Relaxed point defects in PtGeNi6 (P4/mmm)

Each is one defect in a periodic cell, named by the atoms that it adds and removes. Nearby atoms may have rearranged, and its site needn't be the most stable one. Unless it was free, the lattice is the bulk crystal's, which may come from another functional.

One interstitial H atom (Ge2HNi12Pt2, net moment 5.3 μB), relaxed in r2SCAN with the lattice free:
17
Lattice="-3.6097 -3.6097 0 -7.2194 0 0 18.0485 0 -7.0961" pbc="T T T"
Pt 7.23 -3.603 -7.038
Pt 10.84 -3.603 -7.038
Ni 9.035 -1.799 -7.043
Ni 12.645 -1.799 -7.014
Ni 9.035 -3.585 -5.224
Ni 7.249 -1.799 -5.224
Ni 10.821 -1.799 -5.224
Ni 9.035 -0.012 -5.224
Ge 0.011 -3.603 -3.509
Ge 3.62 -3.603 -3.509
Ni 1.816 -1.799 -3.51
Ni 5.425 -1.799 -3.545
Ni -1.794 -3.568 -1.788
Ni -3.564 -1.799 -1.788
Ni -0.024 -1.799 -1.788
H 1.816 -1.799 -1.761
Ni -1.794 -0.029 -1.788
